Relaxed structures: P63mc BeO(11-20) on P-62m CaAgAs(10-10)

3 cells of BeO(11-20) on 2 of CaAgAs(10-10), with [0001] along [0001]; the film is strained by +2.8% and −2.3% in the plane and −0.1% along its normal. The learned potential PET-MAD placed the film on the substrate, for up to three pairs of terminations. DFT then relaxed up to 6 Å on each side of the interface, with the rest of the substrate held and the rest of the film rigid, and the same atoms of each slab alone.

The interface (24 Ag, 24 As, 72 Be, 24 Ca and 72 O atoms), relaxed in r2SCAN+rVV10:
216
Lattice="4.2642 0 0 0 14.3607 0 0 0 53.76" pbc="T T F"
Ag 2.128 1.228 6.878
Ag 2.128 8.409 6.878
As 2.134 3.754 7.107
As 2.134 10.934 7.107
Ca 0.002 5.638 7.474
Ca 0.002 12.818 7.474
Ca 4.261 2.271 8.704
Ca 4.261 9.451 8.704
As 2.131 7.157 9.149
As 2.131 14.337 9.149
Ag 2.128 4.495 9.702
Ag 2.128 11.676 9.702
Ag 2.133 1.818 11.227
Ca 4.263 6.577 11.207
Ag 2.133 8.998 11.227
Ca 4.263 13.757 11.207
As 4.264 3.614 11.283
As 4.264 10.794 11.283
Ag 2.132 4.486 12.757
Ag 2.132 11.666 12.757
As 2.132 0 13.278
As 2.132 7.18 13.278
Ca 0 2.105 13.779
Ca 0 9.285 13.779
Ca 0 5.695 14.851
Ca 0 12.875 14.851
As 2.132 3.59 15.351
As 2.132 10.771 15.351
Ag 2.132 0.896 15.872
Ag 2.132 8.076 15.872
As 0 0 17.424
Ca 0 2.971 17.424
Ag 2.132 5.389 17.424
As 0 7.18 17.424
Ca 0 10.152 17.424
Ag 2.132 12.569 17.424
Ag 2.132 0.896 18.976
Ag 2.132 8.076 18.976
As 2.132 3.59 19.497
As 2.132 10.771 19.497
Ca 0 5.695 19.997
Ca 0 12.875 19.997
Ca 0 2.105 21.069
Ca 0 9.285 21.069
As 2.132 0 21.57
As 2.132 7.18 21.57
Ag 2.132 4.486 22.091
Ag 2.132 11.666 22.091
Ag 2.132 1.798 23.642
As 0 3.59 23.642
Ca 0 6.562 23.642
Ag 2.132 8.979 23.642
As 0 10.771 23.642
Ca 0 13.742 23.642
Ag 2.132 4.486 25.194
Ag 2.132 11.666 25.194
As 2.125 14.331 25.65
As 2.138 7.211 25.703
Ca 4.252 2.044 26.221
Ca 0.01 9.295 26.235
Ca 0.007 5.7 27.2
Ca 4.257 12.901 27.298
As 2.121 3.58 27.758
As 2.142 10.731 27.951
Ag 2.112 0.956 28.201
Ag 2.161 8.083 28.342
Ag 2.168 5.542 29.508
Ag 2.097 12.864 29.598
As 4.231 0.241 29.667
Ca 4.247 3.124 29.761
As 0.039 7.004 29.827
Ca 0.03 9.947 29.927
Be 4.009 7.593 32.109
O 0.365 4.136 32.215
O 0.342 9.168 32.199
O 2.51 2.689 32.282
O 2.472 7.588 32.33
O 2.51 12.261 32.299
Be 1.878 4.091 32.434
Be 1.901 13.7 32.434
Be 1.823 8.921 32.527
Be 4.002 12.426 32.531
O 0.399 13.772 32.453
Be 3.993 2.773 32.567
O 2.467 5.075 33.526
Be 4.097 5.111 33.472
O 0.329 6.665 33.485
Be 1.954 6.678 33.502
O 2.489 0.29 33.605
Be 4.11 0.277 33.622
O 0.353 1.85 33.642
Be 1.973 1.838 33.563
O 2.453 9.888 33.607
Be 4.073 9.879 33.557
O 0.331 11.436 33.62
Be 1.954 11.448 33.578
O 2.473 2.689 34.94
O 0.336 4.276 34.902
Be 1.964 4.28 34.935
Be 4.083 7.447 34.877
O 2.455 7.46 34.935
O 0.327 9.04 34.913
Be 4.099 2.692 34.985
Be 1.957 9.041 34.965
O 2.466 12.263 34.957
Be 4.094 12.254 34.987
O 0.337 13.835 35.003
Be 1.96 13.845 34.971
O 2.469 0.304 36.293
Be 4.093 0.288 36.301
O 0.338 1.876 36.294
Be 1.965 1.882 36.283
O 2.467 5.077 36.268
Be 4.097 5.08 36.26
O 0.329 6.656 36.257
Be 1.958 6.666 36.266
Be 4.093 9.842 36.27
O 2.465 9.861 36.282
O 0.335 11.427 36.293
Be 1.962 11.446 36.285
O 2.466 2.686 37.621
Be 4.094 2.677 37.621
O 0.333 4.261 37.621
Be 1.961 4.27 37.621
O 2.466 7.473 37.621
Be 4.094 7.464 37.621
O 0.333 9.048 37.621
Be 1.961 9.057 37.621
O 2.466 12.26 37.621
Be 4.094 12.251 37.621
O 0.333 13.835 37.621
Be 1.961 13.844 37.621
O 2.466 0.292 38.964
Be 4.094 0.283 38.964
O 0.333 1.867 38.964
Be 1.961 1.876 38.964
O 2.466 5.079 38.964
Be 4.094 5.07 38.964
O 0.333 6.654 38.964
Be 1.961 6.663 38.964
O 2.466 9.866 38.964
Be 4.094 9.857 38.964
O 0.333 11.441 38.964
Be 1.961 11.45 38.964
O 2.466 2.686 40.307
Be 4.094 2.677 40.307
O 0.333 4.261 40.307
Be 1.961 4.27 40.307
O 2.466 7.473 40.307
Be 4.094 7.464 40.307
O 0.333 9.048 40.307
Be 1.961 9.057 40.307
O 2.466 12.26 40.307
Be 4.094 12.251 40.307
O 0.333 13.835 40.307
Be 1.961 13.844 40.307
O 2.466 0.292 41.65
Be 4.094 0.283 41.65
O 0.333 1.867 41.65
O 2.466 5.079 41.65
Be 4.094 5.07 41.65
O 0.333 6.654 41.65
O 2.466 9.866 41.65
Be 4.094 9.857 41.65
O 0.333 11.441 41.65
Be 1.961 1.876 41.65
Be 1.961 6.663 41.65
Be 1.961 11.45 41.65
O 2.466 2.686 42.993
Be 4.094 2.677 42.993
O 0.333 4.261 42.993
Be 1.961 4.27 42.993
O 2.466 7.473 42.993
Be 4.094 7.464 42.993
O 0.333 9.048 42.993
Be 1.961 9.057 42.993
O 2.466 12.26 42.993
Be 4.094 12.251 42.993
O 0.333 13.835 42.993
Be 1.961 13.844 42.993
O 2.465 0.288 44.327
Be 4.09 0.287 44.31
O 0.333 1.871 44.326
Be 1.958 1.872 44.31
O 2.465 5.074 44.327
Be 4.09 5.074 44.31
O 0.333 6.658 44.326
Be 1.958 6.659 44.31
O 2.465 9.861 44.327
Be 4.09 9.861 44.31
O 0.333 11.445 44.326
Be 1.958 11.446 44.31
O 2.468 2.683 45.684
Be 4.093 2.693 45.716
O 0.337 4.263 45.684
Be 1.962 4.253 45.717
O 2.468 7.47 45.684
Be 4.093 7.48 45.716
O 0.337 9.05 45.684
Be 1.962 9.04 45.717
O 2.468 12.257 45.684
Be 4.093 12.267 45.716
O 0.337 13.837 45.684
Be 1.962 13.827 45.717
Be 3.993 0.46 46.787
Be 1.861 1.702 46.79
Be 3.993 5.247 46.787
Be 1.861 6.489 46.79
Be 3.993 10.034 46.787
Be 1.861 11.276 46.79
O 2.497 0.314 46.972
O 0.365 1.847 46.971
O 2.497 5.101 46.972
O 0.365 6.634 46.971
O 2.497 9.888 46.972
O 0.365 11.42 46.971

The strained slab of P63mc BeO(11-20) alone (72 Be and 72 O atoms), relaxed in r2SCAN+rVV10:
144
Lattice="4.2642 0 0 0 14.3607 0 0 0 28" pbc="T T F"
O 2.493 2.699 6.656
O 0.361 4.226 6.656
O 2.492 7.486 6.656
O 0.36 9.013 6.656
O 2.493 12.273 6.656
O 0.36 13.8 6.656
Be 3.988 2.84 6.831
Be 1.856 4.086 6.831
Be 3.988 7.627 6.831
Be 1.856 8.873 6.831
Be 3.988 12.413 6.831
Be 1.856 13.66 6.831
O 2.464 0.278 7.942
Be 4.092 0.289 7.905
Be 1.96 1.85 7.905
O 0.332 1.86 7.941
O 2.464 5.065 7.941
Be 4.092 5.075 7.905
O 0.331 6.647 7.941
Be 1.96 6.637 7.905
O 2.463 9.852 7.941
Be 4.092 9.862 7.905
O 0.331 11.434 7.941
Be 1.96 11.424 7.905
O 2.461 2.67 9.305
Be 4.089 2.668 9.319
O 0.329 4.254 9.305
Be 1.957 4.257 9.319
O 2.461 7.457 9.305
Be 4.089 7.454 9.32
O 0.329 9.041 9.305
Be 1.956 9.044 9.319
O 2.462 12.244 9.306
Be 4.089 12.241 9.32
O 0.329 13.828 9.306
Be 1.956 13.831 9.319
O 2.462 0.282 10.644
Be 4.09 0.272 10.64
O 0.33 1.855 10.644
Be 1.958 1.866 10.64
O 2.463 5.069 10.644
Be 4.09 5.058 10.639
O 0.331 6.642 10.644
Be 1.958 6.653 10.64
Be 4.09 9.845 10.639
O 2.463 9.856 10.644
O 0.331 11.429 10.644
Be 1.958 11.44 10.64
O 2.462 2.675 11.983
Be 4.09 2.666 11.983
O 0.33 4.25 11.983
Be 1.958 4.259 11.983
O 2.462 7.462 11.983
Be 4.09 7.453 11.983
O 0.33 9.037 11.983
Be 1.958 9.046 11.983
O 2.462 12.249 11.983
Be 4.09 12.24 11.983
O 0.33 13.824 11.983
Be 1.958 13.833 11.983
O 2.462 0.281 13.326
Be 4.09 0.272 13.326
O 0.33 1.856 13.326
Be 1.958 1.865 13.326
O 2.462 5.068 13.326
Be 4.09 5.059 13.326
O 0.33 6.643 13.326
Be 1.958 6.652 13.326
Be 4.09 9.846 13.326
O 2.462 9.855 13.326
O 0.33 11.43 13.326
Be 1.958 11.439 13.326
O 2.462 2.675 14.669
Be 4.09 2.666 14.668
O 0.33 4.25 14.669
Be 1.958 4.259 14.669
O 2.462 7.462 14.669
Be 4.09 7.453 14.668
O 0.33 9.037 14.669
Be 1.958 9.046 14.669
O 2.462 12.249 14.669
Be 4.09 12.24 14.668
O 0.33 13.824 14.669
Be 1.958 13.833 14.669
O 2.462 0.281 16.012
Be 4.09 0.272 16.011
O 0.33 1.856 16.012
Be 1.958 1.865 16.012
O 2.462 5.068 16.012
Be 4.09 5.059 16.011
O 0.33 6.643 16.012
Be 1.958 6.652 16.012
Be 4.09 9.846 16.011
O 2.462 9.855 16.012
O 0.33 11.43 16.012
Be 1.958 11.439 16.012
O 2.462 2.675 17.354
Be 4.09 2.666 17.354
O 0.33 4.25 17.354
Be 1.958 4.259 17.355
O 2.462 7.462 17.354
Be 4.09 7.453 17.354
O 0.33 9.037 17.354
Be 1.958 9.046 17.355
O 2.462 12.249 17.354
Be 4.09 12.24 17.354
O 0.33 13.824 17.354
Be 1.958 13.833 17.355
O 2.462 0.277 18.688
Be 4.086 0.276 18.672
O 0.33 1.86 18.688
Be 1.954 1.861 18.672
O 2.462 5.063 18.688
Be 4.086 5.063 18.672
O 0.33 6.647 18.688
Be 1.954 6.648 18.672
O 2.462 9.85 18.688
Be 4.086 9.85 18.672
O 0.33 11.434 18.688
Be 1.954 11.435 18.672
O 2.465 2.672 20.046
O 0.333 4.252 20.045
O 2.465 7.459 20.046
O 0.333 9.039 20.045
O 2.465 12.245 20.046
O 0.333 13.826 20.045
Be 4.09 2.682 20.077
Be 1.958 4.242 20.079
Be 4.09 7.469 20.077
Be 1.958 9.029 20.079
Be 4.09 12.256 20.077
Be 1.958 13.816 20.079
Be 3.989 0.449 21.149
Be 3.989 5.236 21.149
Be 3.989 10.023 21.149
Be 1.857 1.691 21.152
Be 1.857 6.478 21.152
Be 1.857 11.265 21.152
O 2.494 0.303 21.334
O 0.361 1.836 21.333
O 2.494 5.09 21.334
O 0.361 6.622 21.333
O 2.494 9.877 21.334
O 0.361 11.409 21.333

The interface (24 Ag, 24 As, 72 Be, 24 Ca and 72 O atoms), relaxed in r2SCAN+rVV10:
216
Lattice="4.2642 0 0 0 14.3607 0 0 0 53.76" pbc="T T F"
Ca 4.262 1.94 6.666
Ca 4.262 9.12 6.666
As 2.13 0.12 7.055
As 2.13 7.3 7.055
Ag 2.128 4.766 7.795
Ag 2.128 11.946 7.795
As 4.262 3.612 9.085
Ca 4.262 6.623 9.089
As 4.262 10.793 9.085
Ca 4.262 13.804 9.089
Ag 2.131 1.835 9.162
Ag 2.131 9.016 9.162
Ag 2.132 4.492 10.704
Ag 2.132 11.672 10.704
As 2.131 0.01 11.225
As 2.131 7.19 11.225
Ca 0 2.105 11.692
Ca 0 9.285 11.692
Ca 0 5.695 12.764
Ca 0 12.875 12.764
As 2.132 3.59 13.265
As 2.132 10.771 13.265
Ag 2.132 0.896 13.786
Ag 2.132 8.076 13.786
As 0 0 15.337
Ca 0 2.971 15.337
Ag 2.132 5.389 15.337
As 0 7.18 15.337
Ca 0 10.152 15.337
Ag 2.132 12.569 15.337
Ag 2.132 0.896 16.889
Ag 2.132 8.076 16.889
As 2.132 3.59 17.41
As 2.132 10.771 17.41
Ca 0 5.695 17.911
Ca 0 12.875 17.911
Ca 0 2.105 18.983
Ca 0 9.285 18.983
As 2.132 0 19.483
As 2.132 7.18 19.483
Ag 2.132 4.486 20.004
Ag 2.132 11.666 20.004
Ag 2.132 1.798 21.556
As 0 3.59 21.556
Ca 0 6.562 21.556
Ag 2.132 8.979 21.556
As 0 10.771 21.556
Ca 0 13.742 21.556
Ag 2.132 4.486 23.108
Ag 2.132 11.666 23.108
As 2.132 0 23.629
As 2.132 7.18 23.629
Ca 0 2.105 24.129
Ca 0 9.285 24.129
Ca 4.258 5.676 25.174
Ca 0.008 12.872 25.237
As 2.12 3.579 25.663
As 2.149 10.776 25.706
Ag 2.126 0.871 26.212
Ag 2.137 8.068 26.161
Ag 2.097 5.423 27.686
As 4.261 7.188 27.745
Ca 4.215 3.028 27.801
Ca 0.054 10.139 27.811
Ag 2.165 12.564 27.821
As 0.005 14.355 27.885
Ag 2.116 1.199 29.137
Ag 2.142 8.215 29.1
As 2.036 3.788 29.772
As 2.257 10.714 29.879
Ca 4.259 5.637 30.225
Ca 0.038 12.574 30.271
Be 2.28 11.456 32.291
O 0.746 6.582 32.385
O 2.897 8.085 32.446
O 2.923 12.979 32.415
O 0.826 1.761 32.489
O 0.731 11.508 32.491
Be 2.326 1.922 32.626
Be 0.229 3.179 32.572
O 2.988 3.298 32.569
Be 0.134 8.02 32.589
Be 2.249 6.723 32.661
Be 0.082 12.798 32.9
O 0.783 4.187 33.745
Be 2.407 4.164 33.74
Be 0.246 5.731 33.719
O 2.885 5.761 33.744
O 0.743 8.976 33.701
Be 2.375 9.006 33.668
Be 0.223 10.56 33.681
O 2.863 10.562 33.671
Be 2.373 13.777 33.724
Be 0.263 0.992 33.755
O 2.905 0.963 33.78
O 0.764 13.789 33.848
O 0.763 1.808 35.133
Be 2.391 1.794 35.131
Be 0.257 3.385 35.12
O 2.896 3.381 35.143
O 0.751 6.587 35.08
Be 2.381 6.588 35.124
Be 0.237 8.178 35.102
O 2.876 8.174 35.089
O 0.742 11.36 35.102
Be 2.372 11.353 35.06
O 2.892 12.939 35.103
Be 0.253 12.947 35.189
Be 0.252 5.781 36.44
O 2.888 5.778 36.443
O 0.75 8.975 36.434
Be 2.381 8.976 36.433
Be 0.244 10.562 36.436
O 2.88 10.554 36.428
Be 2.387 13.754 36.446
Be 0.252 0.998 36.453
O 2.891 0.974 36.455
O 0.758 4.207 36.451
Be 2.384 4.186 36.451
O 0.76 13.77 36.473
O 0.755 1.801 37.787
Be 2.382 1.792 37.787
Be 0.25 3.385 37.787
O 2.886 3.376 37.787
O 0.755 6.588 37.787
Be 2.382 6.579 37.787
Be 0.25 8.172 37.787
O 2.886 8.163 37.787
O 0.755 11.375 37.787
Be 2.382 11.366 37.787
Be 0.25 12.959 37.787
O 2.886 12.95 37.787
Be 0.25 0.992 39.13
O 2.886 0.983 39.13
O 0.755 4.195 39.13
Be 2.382 4.186 39.129
Be 0.25 5.779 39.13
O 2.886 5.77 39.13
O 0.755 8.982 39.13
Be 2.382 8.973 39.129
Be 0.25 10.566 39.13
O 2.886 10.557 39.13
O 0.755 13.768 39.13
Be 2.382 13.76 39.129
O 0.755 1.801 40.472
Be 2.382 1.792 40.472
Be 0.25 3.385 40.473
O 2.886 3.376 40.472
O 0.755 6.588 40.472
Be 2.382 6.579 40.472
Be 0.25 8.172 40.473
O 2.886 8.163 40.472
O 0.755 11.375 40.472
Be 2.382 11.366 40.472
Be 0.25 12.959 40.473
O 2.886 12.95 40.472
Be 0.25 0.992 41.816
O 2.886 0.983 41.815
O 0.755 4.195 41.815
Be 2.382 4.186 41.815
Be 0.25 5.779 41.816
O 2.886 5.77 41.815
O 0.755 8.982 41.815
Be 2.382 8.973 41.815
Be 0.25 10.566 41.816
O 2.886 10.557 41.815
O 0.755 13.768 41.815
Be 2.382 13.76 41.815
O 0.755 1.801 43.158
Be 2.382 1.792 43.158
Be 0.25 3.385 43.158
O 2.886 3.376 43.158
O 0.755 6.588 43.158
Be 2.382 6.579 43.158
Be 0.25 8.172 43.158
O 2.886 8.163 43.158
O 0.755 11.375 43.158
Be 2.382 11.366 43.158
Be 0.25 12.959 43.158
O 2.886 12.95 43.158
Be 0.246 0.988 44.476
O 2.886 0.986 44.491
O 0.754 4.19 44.492
Be 2.378 4.19 44.476
Be 0.246 5.775 44.476
O 2.886 5.773 44.491
O 0.754 8.977 44.492
Be 2.378 8.977 44.476
Be 0.246 10.562 44.476
O 2.886 10.56 44.491
O 0.754 13.764 44.492
Be 2.378 13.764 44.476
O 0.757 1.798 45.85
O 2.889 3.378 45.849
O 0.757 6.585 45.85
O 2.889 8.165 45.849
O 0.757 11.372 45.85
O 2.889 12.952 45.849
Be 2.382 1.809 45.881
Be 0.251 3.368 45.883
Be 2.382 6.596 45.881
Be 0.251 8.155 45.883
Be 2.382 11.383 45.881
Be 0.251 12.942 45.883
Be 0.15 0.818 46.956
Be 2.281 4.362 46.953
Be 0.15 5.604 46.956
Be 2.281 9.149 46.953
Be 0.15 10.391 46.956
Be 2.281 13.936 46.953
O 2.918 0.962 47.137
O 0.786 4.217 47.138
O 2.918 5.749 47.137
O 0.786 9.004 47.138
O 2.918 10.536 47.137
O 0.786 13.79 47.138

The interface (24 Ag, 24 As, 72 Be, 24 Ca and 72 O atoms), relaxed in r2SCAN+rVV10:
216
Lattice="4.2642 0 0 0 14.3607 0 0 0 53.76" pbc="T T F"
As 0.001 0.005 6.96
Ca 4.263 2.899 7.048
As 0.001 7.186 6.96
Ca 4.263 10.079 7.048
Ag 2.132 5.588 7.216
Ag 2.132 12.768 7.216
Ag 2.127 0.902 8.509
Ag 2.127 8.082 8.509
As 2.132 3.571 8.961
As 2.132 10.751 8.961
Ca 4.263 5.732 9.561
Ca 4.263 12.912 9.561
Ca 4.263 2.072 10.604
Ca 4.263 9.253 10.604
As 2.131 7.178 11.125
As 2.131 14.358 11.125
Ag 2.132 4.486 11.613
Ag 2.132 11.666 11.613
Ag 2.132 1.798 13.165
As 0 3.59 13.165
Ca 0 6.562 13.165
Ag 2.132 8.979 13.165
As 0 10.771 13.165
Ca 0 13.742 13.165
Ag 2.132 4.486 14.717
Ag 2.132 11.666 14.717
As 2.132 0 15.238
As 2.132 7.18 15.238
Ca 0 2.105 15.738
Ca 0 9.285 15.738
Ca 0 5.695 16.81
Ca 0 12.875 16.81
As 2.132 3.59 17.311
As 2.132 10.771 17.311
Ag 2.132 0.896 17.831
Ag 2.132 8.076 17.831
As 0 0 19.383
Ca 0 2.971 19.383
Ag 2.132 5.389 19.383
As 0 7.18 19.383
Ca 0 10.152 19.383
Ag 2.132 12.569 19.383
Ag 2.132 0.896 20.935
Ag 2.132 8.076 20.935
As 2.132 3.59 21.456
As 2.132 10.771 21.456
Ca 0 5.695 21.957
Ca 0 12.875 21.957
Ca 0 2.105 23.028
Ca 0 9.285 23.028
As 2.132 0 23.529
As 2.132 7.18 23.529
Ag 2.132 4.486 24.05
Ag 2.132 11.666 24.05
As 0.023 3.606 25.546
As 4.243 10.773 25.527
Ag 2.163 1.801 25.576
Ca 4.253 6.557 25.635
Ag 2.105 8.967 25.587
Ca 0.014 13.725 25.605
Ag 2.175 4.495 27.127
Ag 2.087 11.676 27.096
As 2.095 7.113 27.727
As 2.18 14.315 27.657
Ca 0.094 2.186 28.077
Ca 4.177 9.431 28.1
Ca 4.207 5.546 29.509
Ca 0.081 12.838 29.454
As 2.205 3.56 29.65
As 2.107 10.888 29.615
Ag 2.274 1.03 29.972
Ag 1.942 8.298 29.962
Be 2.472 4.243 32.048
O 3.13 5.736 32.13
O 0.944 13.678 32.141
O 3.093 0.812 32.198
O 1.038 8.873 32.23
O 0.942 4.218 32.268
Be 0.44 10.325 32.295
O 3.196 10.409 32.326
Be 0.343 0.737 32.367
Be 2.548 9.041 32.43
Be 2.456 13.771 32.378
Be 0.32 5.553 32.519
Be 2.568 1.75 33.435
Be 0.423 3.306 33.439
O 3.066 3.296 33.419
O 0.941 1.705 33.461
Be 2.588 6.503 33.456
Be 0.471 8.075 33.505
O 3.115 8.062 33.536
O 0.992 11.283 33.494
Be 2.614 11.268 33.501
Be 0.449 12.827 33.459
O 3.088 12.853 33.496
O 0.97 6.522 33.552
O 3.076 0.906 34.831
Be 2.57 4.087 34.8
O 3.093 5.673 34.836
O 0.952 13.677 34.828
Be 0.44 0.907 34.856
O 0.942 4.091 34.858
Be 0.456 5.675 34.899
O 0.97 8.898 34.871
Be 2.598 8.886 34.891
Be 0.462 10.477 34.865
O 3.102 10.473 34.892
Be 2.581 13.681 34.868
O 0.953 1.705 36.182
Be 2.582 1.71 36.179
Be 0.445 3.296 36.183
O 3.081 3.286 36.172
O 0.961 6.498 36.203
Be 2.589 6.479 36.182
Be 0.457 8.083 36.196
O 3.095 8.065 36.203
O 0.96 11.297 36.195
Be 2.586 11.279 36.198
Be 0.454 12.873 36.184
O 3.089 12.869 36.189
Be 0.452 0.902 37.53
O 3.088 0.893 37.53
O 0.956 4.105 37.53
Be 2.584 4.096 37.53
Be 0.452 5.689 37.53
O 3.088 5.68 37.53
O 0.956 8.892 37.53
Be 2.584 8.883 37.53
Be 0.452 10.476 37.53
O 3.088 10.467 37.53
O 0.956 13.679 37.53
Be 2.584 13.67 37.53
O 0.956 1.712 38.873
Be 2.584 1.703 38.873
Be 0.452 3.296 38.873
O 3.088 3.287 38.873
O 0.956 6.499 38.873
Be 2.584 6.49 38.873
Be 0.452 8.083 38.873
O 3.088 8.074 38.873
O 0.956 11.286 38.873
Be 2.584 11.277 38.873
Be 0.452 12.87 38.873
O 3.088 12.861 38.873
Be 0.452 0.902 40.216
O 3.088 0.893 40.215
O 0.956 4.105 40.216
Be 2.584 4.096 40.215
Be 0.452 5.689 40.216
O 3.088 5.68 40.215
O 0.956 8.892 40.216
Be 2.584 8.883 40.215
Be 0.452 10.476 40.216
O 3.088 10.467 40.215
O 0.956 13.679 40.216
Be 2.584 13.67 40.215
O 0.956 1.712 41.559
Be 2.584 1.703 41.558
Be 0.452 3.296 41.559
O 3.088 3.287 41.558
O 0.956 6.499 41.559
Be 2.584 6.49 41.558
Be 0.452 8.083 41.559
O 3.088 8.074 41.558
O 0.956 11.286 41.559
Be 2.584 11.277 41.558
Be 0.452 12.87 41.559
O 3.088 12.861 41.558
Be 0.452 0.902 42.901
O 3.088 0.893 42.901
O 0.956 4.105 42.901
Be 2.584 4.096 42.901
Be 0.452 5.689 42.901
O 3.088 5.68 42.901
O 0.956 8.892 42.901
Be 2.584 8.883 42.901
Be 0.452 10.476 42.901
O 3.088 10.467 42.901
O 0.956 13.679 42.901
Be 2.584 13.67 42.901
O 0.956 1.707 44.235
Be 2.58 1.707 44.219
Be 0.448 3.292 44.219
O 3.088 3.29 44.234
O 0.956 6.494 44.235
Be 2.58 6.494 44.219
Be 0.448 8.079 44.219
O 3.088 8.077 44.234
O 0.956 11.281 44.235
Be 2.58 11.281 44.219
Be 0.448 12.865 44.219
O 3.088 12.864 44.234
Be 0.452 0.886 45.626
O 3.091 0.895 45.592
O 0.959 4.102 45.593
Be 2.584 4.113 45.624
Be 0.452 5.672 45.626
O 3.091 5.682 45.592
O 0.959 8.889 45.593
Be 2.584 8.899 45.624
Be 0.452 10.459 45.626
O 3.091 10.469 45.592
O 0.959 13.676 45.593
Be 2.584 13.686 45.624
Be 2.483 1.879 46.696
Be 0.351 3.122 46.699
Be 2.483 6.666 46.696
Be 0.351 7.908 46.699
Be 2.483 11.453 46.696
Be 0.351 12.695 46.699
O 0.988 1.734 46.881
O 3.119 3.266 46.88
O 0.988 6.521 46.881
O 3.119 8.053 46.88
O 0.988 11.307 46.881
O 3.119 12.84 46.88
